Relaxed structures: Fm-3m Th(111) on C2/m TaTe2(20-1)

6 cells of Th(111) on 2 of TaTe2(20-1), with [01-1] along [010]; the film is strained by +4.9% and +3.4% in the plane and +1.2% along its normal. The learned potential PET-MAD placed the film on the substrate, for up to three pairs of terminations. DFT then relaxed up to 6 Å on each side of the interface, with the rest of the substrate held and the rest of the film rigid, and the same atoms of each slab alone.

The interface (Ta12Te24Th24), relaxed in r2SCAN+rVV10:
60
Lattice="-7.3418 0 0 1.8355 -9.6761 0 0 0 35.84" pbc="T T F"
Te -5.514 -1.117 7.129
Te -1.843 -1.117 7.129
Te -3.679 -4.197 7.17
Te -0.008 -4.197 7.17
Te -5.516 -7.528 7.629
Te -1.846 -7.528 7.629
Ta -3.675 -0.436 9.042
Ta -0.004 -0.436 9.042
Ta -5.516 -3.215 9.096
Ta -1.845 -3.215 9.096
Ta -3.679 -5.979 9.158
Ta -0.008 -5.979 9.158
Te -3.682 -8.559 10.537
Te -0.011 -8.559 10.537
Te -3.677 -2.242 11.013
Te -0.006 -2.242 11.013
Te -5.513 -5.295 11.071
Te -1.842 -5.295 11.071
Te -1.891 -7.556 13.901
Te -5.556 -1.06 13.916
Te -0.038 -4.306 13.985
Te -5.625 -7.495 14.462
Te -3.779 -4.26 14.504
Te -1.946 -1.045 14.482
Ta -2.265 -9.45 15.9
Ta -0.456 -6.261 15.899
Ta -5.92 -2.962 15.905
Ta -3.408 -6.645 15.993
Ta -1.576 -3.399 16.023
Ta -7.075 -0.165 15.998
Te -0.087 -8.57 17.622
Te -5.602 -5.338 17.617
Te -3.755 -2.104 17.633
Te -3.796 -8.539 17.992
Te -1.967 -5.323 17.988
Te -0.119 -2.078 17.993
Th -0.054 -6.464 20.232
Th -5.556 -3.244 20.232
Th -3.719 -0.012 20.239
Th 1.667 -9.616 20.335
Th -3.844 -6.394 20.329
Th -2.002 -3.171 20.323
Th -1.945 -7.555 23.236
Th -0.11 -4.325 23.235
Th -5.615 -1.105 23.235
Th -5.627 -7.542 23.283
Th -3.792 -4.319 23.285
Th -1.958 -1.092 23.286
Th -3.777 -8.576 26.031
Th -0.106 -8.576 26.031
Th -5.612 -5.35 26.031
Th -1.941 -5.35 26.031
Th -3.777 -2.125 26.031
Th -0.106 -2.125 26.031
Th -1.944 -9.641 28.787
Th 1.727 -9.641 28.787
Th -3.779 -6.415 28.787
Th -0.108 -6.415 28.787
Th -5.615 -3.19 28.787
Th -1.944 -3.19 28.787

The strained slab of Fm-3m Th(111) alone (Th24), relaxed in r2SCAN+rVV10:
24
Lattice="-7.3418 0 0 1.8355 -9.6761 0 0 0 21.6" pbc="T T F"
Th -1.925 -9.654 6.586
Th 1.746 -9.654 6.586
Th -3.76 -6.429 6.586
Th -0.089 -6.429 6.586
Th -5.596 -3.203 6.586
Th -1.925 -3.203 6.586
Th -5.604 -7.479 9.374
Th -1.933 -7.479 9.374
Th -3.768 -4.254 9.374
Th -0.097 -4.254 9.374
Th -5.604 -1.028 9.374
Th -1.933 -1.028 9.374
Th -3.745 -8.586 12.217
Th -0.074 -8.586 12.217
Th -5.581 -5.361 12.217
Th -1.91 -5.361 12.217
Th -3.745 -2.135 12.217
Th -0.074 -2.135 12.217
Th -1.912 -9.651 14.973
Th 1.759 -9.651 14.973
Th -3.747 -6.426 14.973
Th -0.077 -6.426 14.973
Th -5.583 -3.2 14.973
Th -1.912 -3.2 14.973
